Relaxed point defects in GaAlTe2 (P63mc)

Each is one defect in a periodic cell, named by the atoms that it adds and removes. Nearby atoms may have rearranged, and its site needn't be the most stable one. Unless it was free, the lattice is the bulk crystal's, which may come from another functional.

One Ga vacancy (Al14Ga13Te28, charge +1), relaxed in r2SCAN+rVV10:
55
Lattice="8.1553 7.0627 0 -2.0388 10.5941 0 0 0 17.0559" pbc="T T T"
Te 2.017 5.726 1.876
Te 4.119 9.36 1.883
Te 1.985 12.925 1.894
Te 6.143 12.792 1.974
Te 6.264 5.863 2.101
Te -0.12 9.39 2.125
Te 0.003 1.989 2.572
Al 0.03 6.968 3.131
Al 4.041 6.98 3.059
Al 2.06 10.55 3.083
Al 4.055 14.032 3.106
Al 2.056 3.483 3.326
Al 6.065 10.504 3.332
Al 6.1 17.318 4.075
Ga 4.003 7.14 5.53
Ga 0.021 7.099 5.619
Ga 2.081 10.722 5.554
Ga 4.09 14.185 5.582
Ga 1.987 3.587 5.805
Ga 6.108 10.627 5.822
Te 6.4 6.223 6.245
Te -0.26 9.703 6.295
Te 2.072 6.011 6.94
Te 3.982 9.446 6.907
Te 2.1 13.042 6.924
Te 6.121 13.083 6.912
Te -0.007 2.418 7.038
Te 6.113 15.324 10.13
Te 0.003 4.704 10.162
Te 4.088 4.73 10.167
Te 6.103 8.24 10.159
Te 2.017 8.254 10.178
Te 0.002 11.778 10.17
Te 4.08 11.781 10.177
Al 0.003 0.009 11.405
Al 2.062 3.539 11.411
Al -0.018 7.069 11.4
Al 4.073 7.08 11.418
Al 2.045 10.609 11.422
Al 6.122 10.589 11.408
Al 4.1 14.146 11.408
Ga 2.055 3.539 13.897
Ga 0.005 7.051 13.894
Ga 4.097 7.071 13.902
Ga -2.029 10.593 13.889
Ga 2.05 10.597 13.902
Ga 6.13 10.595 13.893
Ga 4.098 14.127 13.889
Te -0.004 4.704 15.166
Te 4.087 4.718 15.161
Te 2.027 8.24 15.154
Te 6.125 8.248 15.166
Te -0.008 11.778 15.158
Te 4.078 11.777 15.161
Te 6.118 15.311 15.159

One Ga vacancy (Al14Ga13Te28, charge -1), relaxed in r2SCAN+rVV10:
55
Lattice="8.1553 7.0627 0 -2.0388 10.5941 0 0 0 17.0559" pbc="T T T"
Te 2.033 5.882 1.661
Te 4.062 9.387 1.723
Te 6.13 12.935 1.726
Te 2.033 12.96 1.742
Te 6.298 6.005 2.216
Te -0.183 9.512 2.215
Te -0.008 2.116 2.25
Al 2.04 3.584 3.014
Al 0.02 7.014 3.014
Al 4.013 7.043 3.007
Al 2.066 10.599 3.013
Al 6.06 10.609 3.023
Al 4.073 14.092 3.009
Al 8.125 7.089 4.47
Ga 2.069 3.595 5.493
Ga 0.016 6.993 5.496
Ga 3.985 7.071 5.478
Ga 2.083 10.624 5.485
Ga 6.037 10.622 5.5
Ga 4.085 14.063 5.481
Te 0.005 2.161 6.395
Te 6.281 6.004 6.369
Te -0.171 9.519 6.387
Te 4.053 9.392 6.82
Te 6.13 12.941 6.826
Te 2.05 12.964 6.804
Te 2.042 5.884 6.869
Te -0.002 11.775 10.25
Te 6.125 15.312 10.249
Te 0.002 4.697 10.279
Te 4.099 4.716 10.274
Te 6.123 8.238 10.254
Te 2.03 8.252 10.278
Te 4.078 11.773 10.285
Al 2.063 3.526 11.526
Al 0.001 7.061 11.527
Al 4.091 7.075 11.526
Al -2.025 10.596 11.526
Al 2.036 10.605 11.534
Al 6.125 10.581 11.531
Al 4.108 14.133 11.531
Ga 2.065 3.523 14.007
Ga -0.002 7.067 14.007
Ga 4.098 7.081 14.007
Ga -2.025 10.596 14.008
Ga 2.034 10.605 14.011
Ga 6.134 10.578 14.008
Ga 4.108 14.141 14.009
Te 0.007 4.704 15.272
Te 4.09 4.725 15.276
Te 2.029 8.247 15.274
Te 6.128 8.237 15.304
Te -0.011 11.775 15.305
Te 4.081 11.775 15.262
Te 6.122 15.318 15.306

One Ga vacancy (Al14Ga13Te28, charge -3), relaxed in r2SCAN+rVV10:
55
Lattice="8.1553 7.0627 0 -2.0388 10.5941 0 0 0 17.0559" pbc="T T T"
Te -0.052 9.473 1.68
Te -0.008 2.271 1.804
Te 2.006 5.911 1.849
Te 6.151 5.945 1.755
Te 4.112 9.446 1.846
Te 2.013 12.924 1.84
Te 6.074 13.01 1.851
Al 1.928 3.501 2.985
Al 4.14 7.02 2.98
Al -0.036 7.238 2.974
Al 1.92 10.514 2.975
Al 6.219 10.597 2.985
Al 4.006 14.274 2.984
Al 6.11 17.545 5.003
Ga 1.967 3.51 5.471
Ga 4.088 7.034 5.476
Ga -0.028 7.169 5.472
Ga 1.952 10.522 5.473
Ga 6.169 10.61 5.464
Ga 3.999 14.207 5.472
Te 2.006 5.891 6.716
Te 4.107 9.438 6.703
Te 2.01 12.905 6.715
Te 6.082 12.998 6.704
Te -0.012 2.299 6.755
Te 6.095 5.905 6.824
Te -0.007 9.423 6.88
Te 0.012 4.7 10.234
Te 4.088 4.694 10.236
Te 2.065 8.224 10.247
Te 6.142 8.231 10.248
Te 0.019 11.763 10.256
Te 4.089 11.764 10.269
Te 6.128 15.295 10.261
Al 2.056 3.53 11.523
Al 0.031 7.049 11.518
Al 4.115 7.044 11.521
Al -2.01 10.588 11.525
Al 2.059 10.572 11.525
Al 6.15 10.583 11.519
Al 4.09 14.126 11.525
Ga 2.065 3.527 14.006
Ga 4.117 7.047 14.002
Ga 0.027 7.051 14.001
Ga -2.008 10.598 14.009
Ga 2.06 10.573 14.005
Ga 6.161 10.586 14
Ga 4.095 14.133 14.005
Te 0.013 4.709 15.302
Te 4.083 4.699 15.308
Te 2.064 8.221 15.289
Te 6.134 8.241 15.295
Te 0.021 11.765 15.296
Te 4.095 11.766 15.267
Te 6.127 15.303 15.285

One Al vacancy (Al13Ga14Te28, charge -1), loosely relaxed in r2SCAN+rVV10:
55
Lattice="8.1553 7.0627 0 -2.0388 10.5941 0 0 0 17.0559" pbc="T T T"
Te 0.081 2.413 1.787
Te 2.268 5.935 1.768
Te 4.187 9.39 1.773
Te 0.052 9.497 1.82
Te 2.186 13.083 1.799
Te 6.144 13.073 1.779
Te 6.651 6.208 2.783
Al 2.057 3.568 2.936
Al 0.144 7.144 2.892
Al 2.104 10.618 2.889
Al 6.222 10.661 2.908
Al 4.167 7.131 3.193
Al 4.172 14.187 3.202
Ga 7.764 6.817 5.267
Ga 2.003 3.5 5.415
Ga -0.055 6.911 5.367
Ga 1.979 10.582 5.364
Ga 5.951 10.597 5.381
Ga 3.914 7.02 5.642
Ga 3.976 13.985 5.654
Te -0.132 2.152 6.427
Te -0.198 9.38 6.423
Te 1.895 5.794 6.846
Te 3.967 9.433 6.8
Te 1.901 12.828 6.819
Te 6.12 12.862 6.811
Te 5.964 5.786 6.906
Te -0.003 4.694 10.334
Te 4.069 4.699 10.332
Te 2.028 8.247 10.293
Te 6.124 8.249 10.312
Te -0.011 11.769 10.311
Te 4.082 11.771 10.324
Te 6.123 15.306 10.309
Al 2.043 3.52 11.595
Al 0.011 7.064 11.574
Al 4.084 7.073 11.554
Al -2.03 10.592 11.583
Al 2.041 10.595 11.57
Al 6.124 10.59 11.597
Al 4.096 14.125 11.573
Ga 4.092 7.088 14.03
Ga 2.047 10.598 14.049
Ga 4.11 14.14 14.046
Ga 2.055 3.533 14.073
Ga 0.015 7.073 14.053
Ga -2.017 10.605 14.062
Ga 6.145 10.596 14.074
Te 0.011 4.733 15.339
Te 4.101 4.734 15.305
Te 2.046 8.249 15.32
Te 6.122 8.233 15.335
Te 0.011 11.78 15.344
Te 4.081 11.78 15.311
Te 6.119 15.322 15.337

One Al vacancy (Al13Ga14Te28, charge -3), relaxed in r2SCAN+rVV10:
55
Lattice="8.1553 7.0627 0 -2.0388 10.5941 0 0 0 17.0559" pbc="T T T"
Te -0.026 9.451 1.822
Te 0.002 2.292 1.889
Te 2.025 5.895 1.866
Te 6.154 5.92 1.872
Te 4.107 9.422 1.888
Te 2.029 12.933 1.875
Te 6.1 12.988 1.891
Al 1.956 3.509 3.052
Al 4.128 7.01 3.058
Al -0.003 7.175 3.054
Al 1.969 10.533 3.053
Al 6.203 10.589 3.053
Al 4.027 14.225 3.065
Ga 6.106 17.599 4.837
Ga 1.981 3.517 5.541
Ga -0.007 7.129 5.549
Ga 1.995 10.541 5.543
Ga 6.167 10.595 5.533
Ga 4.093 7.016 5.551
Ga 4.025 14.182 5.55
Te 0 2.305 6.773
Te 2.018 5.881 6.809
Te 6.125 5.897 6.824
Te -0.005 9.429 6.843
Te 4.108 9.415 6.779
Te 2.024 12.92 6.792
Te 6.102 12.97 6.782
Te 0.002 4.705 10.276
Te 4.083 4.702 10.275
Te 2.05 8.237 10.279
Te 6.122 8.24 10.296
Te 0.007 11.773 10.296
Te 4.082 11.769 10.306
Te 6.124 15.297 10.297
Al 2.051 3.538 11.556
Al 0.023 7.055 11.553
Al 4.091 7.051 11.552
Al -2.023 10.592 11.557
Al 2.048 10.582 11.554
Al 6.14 10.592 11.557
Al 4.084 14.131 11.556
Ga 2.056 3.537 14.04
Ga 0.015 7.056 14.038
Ga 4.096 7.059 14.036
Ga -2.025 10.593 14.044
Ga 2.045 10.584 14.036
Ga 6.148 10.588 14.039
Ga 4.087 14.14 14.038
Te 0.005 4.71 15.334
Te 4.08 4.713 15.335
Te 2.046 8.235 15.323
Te 6.122 8.24 15.327
Te 0.003 11.773 15.323
Te 4.082 11.772 15.295
Te 6.119 15.303 15.326

One Al vacancy (Al13Ga14Te28, charge -2, atomic moments summing to 0.6 μB), loosely relaxed in r2SCAN+rVV10:
55
Lattice="8.1553 7.0627 0 -2.0388 10.5941 0 0 0 17.0559" pbc="T T T"
Te 2.042 5.887 1.773
Te 4.106 9.406 1.827
Te 2.033 12.94 1.832
Te 6.108 12.977 1.833
Te -0.089 9.479 2.048
Te 0.011 2.221 2.099
Te 6.253 5.983 2.163
Al 0.023 7.09 3.043
Al 2.034 10.558 3.049
Al 2.006 3.555 3.052
Al 4.058 7.036 3.066
Al 6.147 10.612 3.053
Al 4.04 14.152 3.071
Ga 8.097 7.053 4.769
Ga 2.034 3.568 5.54
Ga 0.004 7.028 5.53
Ga 4.011 7.053 5.545
Ga 2.054 10.584 5.529
Ga 6.086 10.62 5.532
Ga 4.04 14.099 5.548
Te -0.004 2.262 6.614
Te 6.16 5.927 6.64
Te -0.078 9.451 6.615
Te 4.082 9.407 6.839
Te 2.023 12.931 6.836
Te 6.111 12.955 6.839
Te 2.022 5.881 6.885
Te 0.003 4.697 10.294
Te 4.093 4.708 10.288
Te 2.038 8.247 10.293
Te 6.124 8.237 10.288
Te 0.002 11.771 10.287
Te 4.083 11.769 10.306
Te 6.126 15.303 10.287
Al 4.091 7.063 11.549
Al 2.06 3.529 11.553
Al 0.014 7.057 11.554
Al -2.024 10.591 11.558
Al 2.045 10.596 11.558
Al 6.131 10.584 11.559
Al 4.099 14.128 11.555
Ga 2.063 3.525 14.036
Ga 0.009 7.06 14.037
Ga 4.098 7.071 14.03
Ga -2.024 10.593 14.042
Ga 2.042 10.593 14.037
Ga 6.14 10.58 14.038
Ga 4.106 14.139 14.035
Te 0.008 4.704 15.315
Te 4.09 4.718 15.312
Te 2.039 8.241 15.314
Te 6.125 8.236 15.332
Te -0.001 11.771 15.331
Te 4.083 11.774 15.294
Te 6.124 15.311 15.335

One Te vacancy (Al14Ga14Te27, charge +2), loosely relaxed in r2SCAN+rVV10:
55
Lattice="8.1553 7.0627 0 -2.0388 10.5941 0 0 0 17.0559" pbc="T T T"
Te 2.034 5.907 1.699
Te 6.078 5.865 1.718
Te 0.016 9.401 1.714
Te 4.052 9.404 1.72
Te 2.071 12.939 1.73
Te 6.119 12.981 1.729
Te -0.005 2.353 1.85
Al 2.079 3.566 2.904
Al 6.055 10.626 2.918
Al 6.097 17.592 2.91
Al 0.003 7.062 2.99
Al 4.057 7.063 2.984
Al 2.02 10.593 2.985
Al 4.076 14.131 3.009
Ga 2.448 3.797 5.354
Ga 5.675 10.821 5.371
Ga 6.103 17.144 5.358
Ga -0.005 7.025 5.484
Ga 4.089 7.075 5.477
Ga 1.974 10.611 5.475
Ga 4.095 14.143 5.522
Te 2.04 5.894 6.843
Te -0.018 9.425 6.846
Te 4.042 9.401 6.83
Te 2.03 12.956 6.832
Te 6.114 5.924 6.861
Te 6.142 12.928 6.858
Te 0.002 4.702 10.344
Te -0.003 11.774 10.344
Te 4.075 11.77 10.35
Te 4.085 4.713 10.358
Te 2.043 8.241 10.37
Te 6.129 8.24 10.352
Te 6.126 15.301 10.362
Al 2.051 3.53 11.601
Al 0.014 7.05 11.613
Al 4.098 7.066 11.612
Al -2.022 10.594 11.613
Al 2.043 10.601 11.609
Al 6.124 10.594 11.602
Al 4.092 14.121 11.606
Ga 2.052 3.531 14.078
Ga 0.014 7.057 14.093
Ga 4.103 7.07 14.092
Ga -2.023 10.597 14.092
Ga 2.048 10.6 14.09
Ga 6.133 10.592 14.08
Ga 4.093 14.13 14.083
Te 4.077 4.712 15.345
Te 2.043 8.244 15.348
Te 4.085 11.774 15.343
Te 0.003 4.701 15.354
Te 6.128 8.249 15.365
Te -0.002 11.782 15.36
Te 6.119 15.306 15.354

One Te vacancy (Al14Ga14Te27, charge -2), loosely relaxed in r2SCAN+rVV10:
55
Lattice="8.1553 7.0627 0 -2.0388 10.5941 0 0 0 17.0559" pbc="T T T"
Te -0.086 2.306 1.684
Te 4.016 9.375 1.831
Te 6.079 12.968 1.83
Te 6.095 5.89 1.876
Te 0.032 9.405 1.875
Te 1.992 5.772 2.003
Te 1.937 12.968 2.047
Al 0.009 0.021 3.138
Al 6.078 10.566 3.091
Al 4.036 7.039 3.162
Al -0.053 7.058 3.152
Al 2.053 10.561 3.197
Al 4.06 14.148 3.152
Al 1.775 3.4 3.32
Ga 0.355 0.403 5.611
Ga 0.855 2.936 5.619
Ga 4.063 7.017 5.65
Ga 0.029 7.074 5.634
Ga 6.543 10.636 5.564
Ga 4.098 14.257 5.622
Ga 2.24 10.653 5.677
Te 1.958 13.071 6.698
Te 1.978 5.695 6.777
Te 6.319 6.088 6.773
Te 0.136 9.448 6.847
Te 4.332 9.416 6.822
Te 6.104 12.978 6.821
Te 0 4.699 10.217
Te 4.098 4.719 10.198
Te 2.062 8.251 10.21
Te 6.145 8.265 10.245
Te 0.006 11.788 10.222
Te 4.086 11.779 10.21
Te 6.129 15.315 10.24
Al 2.067 3.55 11.47
Al 0.031 7.065 11.461
Al 4.102 7.062 11.465
Al -2.012 10.607 11.497
Al 2.062 10.601 11.472
Al 6.122 10.615 11.503
Al 4.091 14.127 11.476
Ga 0.023 7.065 13.944
Ga 4.1 7.063 13.944
Ga 2.068 3.535 13.954
Ga -2.015 10.6 13.974
Ga 2.058 10.594 13.956
Ga 6.135 10.6 13.983
Ga 4.094 14.132 13.959
Te 0.021 4.721 15.239
Te 4.084 4.719 15.248
Te 2.048 8.233 15.233
Te 6.116 8.236 15.244
Te 0.016 11.78 15.248
Te 6.128 15.306 15.242
Te 4.075 11.782 15.251

One Te vacancy (Al14Ga14Te27, charge +1, atomic moments summing to 0.4 μB), relaxed in r2SCAN+rVV10:
55
Lattice="8.1553 7.0627 0 -2.0388 10.5941 0 0 0 17.0559" pbc="T T T"
Te -0.016 2.364 1.684
Te 6.091 5.872 1.743
Te 0.024 9.421 1.746
Te 2.017 5.897 1.754
Te 4.066 9.402 1.776
Te 2.056 12.949 1.802
Te 6.117 12.967 1.762
Al 1.995 3.524 2.94
Al 8.141 7.084 2.901
Al 4.056 7.043 3.017
Al -0.017 7.082 3.02
Al 2.034 10.593 3.04
Al 6.118 10.592 2.954
Al 4.088 14.14 3.045
Ga 2.094 3.592 5.42
Ga 6.004 10.635 5.445
Ga 6.102 17.444 5.37
Ga 4.056 7.027 5.498
Ga -0.033 7.062 5.507
Ga 2.022 10.606 5.523
Ga 4.118 14.147 5.538
Te 1.997 5.859 6.796
Te 6.153 5.954 6.815
Te 4.093 9.378 6.795
Te -0.05 9.466 6.806
Te 6.143 12.912 6.831
Te 1.997 12.993 6.778
Te 0.006 4.695 10.341
Te 4.088 4.711 10.34
Te 2.047 8.243 10.34
Te 6.131 8.249 10.346
Te -0.003 11.778 10.338
Te 4.079 11.771 10.336
Te 6.125 15.299 10.361
Al 2.059 3.532 11.597
Al 0.023 7.052 11.595
Al 4.097 7.064 11.593
Al -2.022 10.596 11.604
Al 2.048 10.598 11.59
Al 6.125 10.599 11.599
Al 4.089 14.12 11.6
Ga 2.057 3.532 14.073
Ga 0.016 7.066 14.074
Ga 4.093 7.069 14.073
Ga -2.017 10.597 14.08
Ga 2.055 10.596 14.07
Ga 6.13 10.598 14.076
Ga 4.096 14.13 14.077
Te 0.005 4.713 15.334
Te 4.081 4.715 15.335
Te 2.041 8.245 15.337
Te 6.122 8.243 15.337
Te 0.011 11.776 15.342
Te 4.079 11.776 15.338
Te 6.123 15.307 15.346

One Te vacancy (Al14Ga14Te27, charge -1, atomic moments summing to 0.5 μB), relaxed in r2SCAN+rVV10:
55
Lattice="8.1553 7.0627 0 -2.0388 10.5941 0 0 0 17.0559" pbc="T T T"
Te -0.049 2.324 1.612
Te 1.984 5.823 1.933
Te 6.114 5.892 1.867
Te 0.025 9.418 1.867
Te 4.07 9.382 1.891
Te 6.088 12.932 1.869
Te 1.969 12.967 1.968
Al 0.01 0.078 3.068
Al 4.036 7.016 3.141
Al -0.053 7.073 3.136
Al 6.176 10.532 3.1
Al 4.057 14.142 3.131
Al 1.826 3.434 3.182
Al 2.053 10.581 3.162
Ga 0.232 0.407 5.563
Ga 1.194 3.053 5.598
Ga 4.025 6.969 5.616
Ga -0.055 7.082 5.613
Ga 6.592 10.502 5.61
Ga 2.165 10.63 5.637
Ga 4.056 14.226 5.599
Te 1.865 13.054 6.699
Te 1.901 5.681 6.76
Te 6.283 6.066 6.772
Te 4.265 9.378 6.777
Te 0.048 9.483 6.825
Te 6.069 12.922 6.811
Te 0.004 4.701 10.248
Te 4.103 4.718 10.23
Te 2.057 8.255 10.227
Te 0.008 11.791 10.247
Te 4.086 11.783 10.239
Te 6.148 8.265 10.264
Te 6.131 15.312 10.259
Al 2.07 3.55 11.5
Al 0.032 7.068 11.491
Al 4.102 7.069 11.484
Al -2.008 10.603 11.52
Al 2.062 10.603 11.495
Al 6.126 10.613 11.523
Al 4.097 14.13 11.508
Ga 2.068 3.542 13.983
Ga 0.029 7.076 13.974
Ga 4.102 7.069 13.965
Ga -2.01 10.603 13.997
Ga 2.064 10.594 13.979
Ga 6.139 10.607 14.002
Ga 4.102 14.139 13.992
Te 0.02 4.73 15.259
Te 4.087 4.726 15.266
Te 2.056 8.241 15.26
Te 6.119 8.242 15.256
Te 0.022 11.782 15.262
Te 4.08 11.783 15.269
Te 6.135 15.312 15.268

One interstitial Ga atom (Al14Ga15Te28, charge +1), relaxed in r2SCAN+rVV10:
57
Lattice="8.1553 7.0627 0 -2.0388 10.5941 0 0 0 17.0559" pbc="T T T"
Te 2.035 5.882 1.843
Te 4.082 9.417 1.824
Te 2.033 12.944 1.825
Te 6.109 12.954 1.832
Te -0.001 2.375 1.967
Te 6.095 5.88 1.965
Te 0.016 9.401 1.957
Al 2.082 3.554 3.142
Al -0.014 7.003 3.141
Al 4.015 7.101 3.138
Al 2.079 10.621 3.128
Al 6.058 10.625 3.134
Al 4.062 14.068 3.134
Al 8.147 7.062 3.231
Ga 2.046 3.524 5.614
Ga -0.026 7.039 5.612
Ga 4.049 7.078 5.609
Ga 2.036 10.596 5.603
Ga 6.088 10.598 5.608
Ga 4.055 14.101 5.609
Ga 8.141 7.053 5.68
Te -0.003 2.369 6.864
Te 2.036 5.88 6.864
Te 6.087 5.866 6.862
Te 0.019 9.396 6.866
Te 4.073 9.42 6.877
Te 2.038 12.928 6.883
Te 6.103 12.94 6.879
Te 0.013 4.7 10.219
Te 4.092 4.711 10.21
Te 2.046 8.236 10.224
Te 6.09 8.259 10.229
Te 0.046 11.79 10.231
Te 4.089 11.767 10.235
Te 6.127 15.26 10.225
Al -2.023 10.591 11.352
Al 2.065 3.552 11.473
Al 0.034 7.044 11.473
Al 4.079 7.044 11.474
Al 2.072 10.575 11.476
Al 6.142 10.61 11.476
Al 4.076 14.12 11.471
Ga -2.027 10.59 13.8
Ga 2.117 10.536 13.948
Ga 6.15 10.668 13.948
Ga 4.018 14.099 13.945
Ga 2.049 3.61 13.953
Ga 0.083 7.029 13.951
Ga 4.041 7.011 13.953
Te 6.111 8.248 15.13
Te 0.014 11.769 15.121
Te 6.119 15.287 15.123
Te 0.01 4.713 15.286
Te 4.078 4.706 15.292
Te 2.052 8.23 15.284
Te 4.085 11.772 15.256
Ga -2.033 10.591 16.991

One interstitial Ga atom (Al14Ga15Te28, charge +3), relaxed in r2SCAN+rVV10:
57
Lattice="8.1553 7.0627 0 -2.0388 10.5941 0 0 0 17.0559" pbc="T T T"
Te 2.053 12.96 1.648
Te -0.027 2.383 1.666
Te 6.07 5.848 1.675
Te 2.021 5.943 1.662
Te 0.003 9.398 1.656
Te 4.124 9.411 1.65
Te 6.117 12.962 1.8
Al 2.036 3.567 2.816
Al 8.123 7.057 2.802
Al 2.06 10.587 2.818
Al 4.061 7.081 2.93
Al 0.01 7.102 2.962
Al 6.107 10.575 2.962
Al 4.026 14.121 2.958
Ga 2.051 3.625 5.282
Ga 8.049 7.032 5.268
Ga 2.115 10.551 5.285
Ga 4.065 7.074 5.42
Ga 0.019 6.91 5.472
Ga 5.947 10.649 5.473
Ga 4.179 14.214 5.469
Te 0.037 2.338 6.521
Te -0.019 9.464 6.519
Te 2.008 12.916 6.56
Te 6.13 5.94 6.744
Te 2.089 5.844 6.752
Te 4.012 9.401 6.771
Te 6.119 12.956 6.805
Ga -0.003 11.751 8.111
Te 0.006 4.712 10.38
Te 4.088 4.689 10.366
Te 2.027 8.236 10.37
Te 6.124 8.252 10.367
Te 4.093 11.759 10.367
Te 6.101 15.293 10.385
Te 0.006 11.769 10.825
Al 4.091 7.055 11.611
Al 2.053 3.716 11.736
Al 8.005 6.966 11.729
Al -0.002 7.069 11.655
Al 2.218 10.495 11.73
Al 6.143 10.593 11.658
Al 4.077 14.095 11.658
Ga 0.007 7.073 14.134
Ga 4.095 7.069 14.093
Ga 6.136 10.596 14.139
Ga 4.083 14.12 14.138
Ga 2.045 3.561 14.206
Ga 2.077 10.588 14.202
Ga 6.109 17.648 14.2
Te -0.016 4.731 15.413
Te 4.091 4.738 15.392
Te 2.049 8.219 15.387
Te 6.102 8.242 15.397
Te 0.001 11.774 15.385
Te 4.103 11.782 15.414
Te 6.11 15.29 15.408

One interstitial Ga atom (Al14Ga15Te28, charge -1), loosely relaxed in r2SCAN+rVV10:
57
Lattice="8.1553 7.0627 0 -2.0388 10.5941 0 0 0 17.0559" pbc="T T T"
Te 0.04 2.418 1.642
Te 6.086 5.843 1.661
Te 0.073 9.347 1.68
Te 2.137 5.903 1.824
Te 2.092 12.935 1.791
Te 6.177 12.911 1.79
Te 4.022 9.439 1.875
Al -2.022 10.589 2.802
Al 2.068 3.499 3.017
Al 0.058 7.031 3.017
Al 6.137 10.485 3.027
Al 4.139 14.127 2.998
Al 4.228 7.12 3.137
Al 1.873 10.665 3.149
Ga 6.708 7.749 4.783
Ga -0.526 11.315 4.762
Ga 2.094 3.59 5.486
Ga 0.001 7.131 5.504
Ga 6.14 10.679 5.482
Ga 4.12 14.176 5.478
Ga 3.974 6.966 5.612
Ga 2.17 10.546 5.608
Te 0.037 2.275 6.653
Te 6.138 5.903 6.748
Te 4.225 9.394 6.824
Te 0.015 9.483 6.755
Te 2.112 12.988 6.763
Te 6.143 13.006 6.796
Te 1.924 5.893 6.904
Te 0.025 4.675 10.266
Te 4.115 4.691 10.262
Te 2.076 8.237 10.258
Te 6.158 8.225 10.273
Te 0.037 11.761 10.263
Te 4.111 11.758 10.261
Te 6.152 15.293 10.267
Al 2.084 3.516 11.521
Al 0.048 7.043 11.508
Al 4.12 7.046 11.513
Al -1.99 10.581 11.527
Al 2.083 10.584 11.524
Al 6.15 10.577 11.532
Al 4.123 14.108 11.521
Ga 2.08 3.517 13.998
Ga 4.123 7.05 13.99
Ga 0.051 7.053 13.99
Ga -1.995 10.584 14.003
Ga 2.089 10.575 14.003
Ga 6.168 10.584 14.009
Ga 4.122 14.114 14.001
Te 0.041 4.709 15.273
Te 4.104 4.699 15.264
Te 2.078 8.22 15.272
Te 6.146 8.226 15.275
Te 0.036 11.757 15.272
Te 4.115 11.76 15.275
Te 6.153 15.293 15.27

One interstitial Ga atom (Al14Ga15Te28, charge -3), loosely relaxed in r2SCAN+rVV10:
57
Lattice="8.1553 7.0627 0 -2.0388 10.5941 0 0 0 17.0559" pbc="T T T"
Te 1.936 6.047 1.607
Te 6.026 13.126 1.631
Te 3.882 9.576 1.749
Te -0.145 9.669 1.653
Te -0.189 2.516 1.8
Te 6.014 6.086 1.76
Te 1.8 13.184 1.951
Al -0.073 7.331 2.916
Al 3.972 14.264 2.877
Al 3.891 7.197 2.97
Al 8.049 7.224 3.048
Al 1.864 10.787 3
Al 5.928 10.83 2.958
Al 1.251 4.123 3.348
Ga 0.023 5.928 4.926
Ga 4.234 14.312 5.321
Ga 5.758 10.729 5.413
Ga 3.921 7.1 5.454
Ga 8.081 7.192 5.534
Ga 1.851 10.579 5.477
Ga 2.111 3.548 5.568
Te -0.269 2.547 6.629
Te 2.276 12.988 6.617
Te 6.021 5.989 6.707
Te 6.141 13.055 6.653
Te 1.974 5.925 6.81
Te 3.876 9.426 6.768
Te -0.134 9.682 6.973
Ga -0.074 12.281 8.314
Te 6.294 8.086 10.227
Te 4.195 11.658 10.227
Te 0.122 4.502 10.321
Te 4.169 4.547 10.311
Te 2.118 8.136 10.306
Te 6.219 15.141 10.36
Te 0.334 11.489 11.008
Al 0.156 6.882 11.549
Al 4.207 6.989 11.498
Al 2.15 3.441 11.649
Al -1.966 10.442 11.595
Al 6.12 10.41 11.55
Al 4.167 13.93 11.56
Al 3.455 9.731 12.132
Ga 0.097 6.95 14.031
Ga 4.144 7.061 13.96
Ga 2.091 10.578 13.99
Ga 6.135 10.559 14.012
Ga 4.134 14.023 14.05
Ga 6.123 17.597 14.05
Ga 2.123 3.559 14.111
Te 2.085 8.145 15.308
Te 6.138 8.211 15.299
Te 0.023 11.73 15.277
Te 6.188 15.227 15.268
Te 0.055 4.653 15.378
Te 4.184 4.675 15.35
Te 4.159 11.727 15.394

One interstitial Ga atom (Al14Ga15Te28, charge +2, atomic moments summing to 0.6 μB), relaxed in r2SCAN+rVV10:
57
Lattice="8.1553 7.0627 0 -2.0388 10.5941 0 0 0 17.0559" pbc="T T T"
Te -0.02 2.378 1.692
Te 2.038 5.909 1.66
Te 6.088 5.887 1.668
Te -0.006 9.409 1.679
Te 4.086 9.406 1.657
Te 2.048 12.957 1.676
Te 6.117 12.958 1.702
Al 2.035 3.557 2.87
Al 0 7.068 2.92
Al 4.059 7.073 2.937
Al 8.125 7.063 2.868
Al 2.045 10.588 2.869
Al 6.081 10.601 2.922
Al 4.067 14.142 2.914
Ga 2.037 3.599 5.336
Ga 8.066 7.034 5.335
Ga 2.086 10.549 5.336
Ga 0.009 6.915 5.412
Ga 4.07 7.064 5.423
Ga 5.939 10.656 5.411
Ga 4.2 14.219 5.401
Te -0.03 2.367 6.564
Te -0.015 9.405 6.576
Te 2.067 12.947 6.564
Te 2.068 5.864 6.735
Te 6.115 5.914 6.747
Te 4.033 9.401 6.752
Te 6.116 12.958 6.756
Ga 0.002 11.788 8.088
Te 0.008 4.71 10.373
Te 4.089 4.694 10.36
Te 2.034 8.237 10.364
Te 6.126 8.245 10.366
Te 4.09 11.763 10.363
Te 6.109 15.295 10.372
Te 0.01 11.767 10.859
Al 0.005 7.067 11.648
Al 4.091 7.056 11.618
Al 6.139 10.594 11.648
Al 4.083 14.105 11.65
Al 2.055 3.712 11.739
Al 8.011 6.966 11.736
Al 2.217 10.496 11.737
Ga 0.008 7.066 14.129
Ga 4.096 7.068 14.104
Ga 6.135 10.601 14.13
Ga 4.088 14.122 14.132
Ga 2.053 3.574 14.201
Ga 8.133 7.048 14.197
Ga 2.089 10.572 14.198
Te -0.016 4.726 15.414
Te 4.102 4.735 15.402
Te 2.043 8.21 15.399
Te 6.098 8.257 15.402
Te 0.003 11.773 15.368
Te 4.102 11.783 15.413
Te 6.115 15.286 15.41
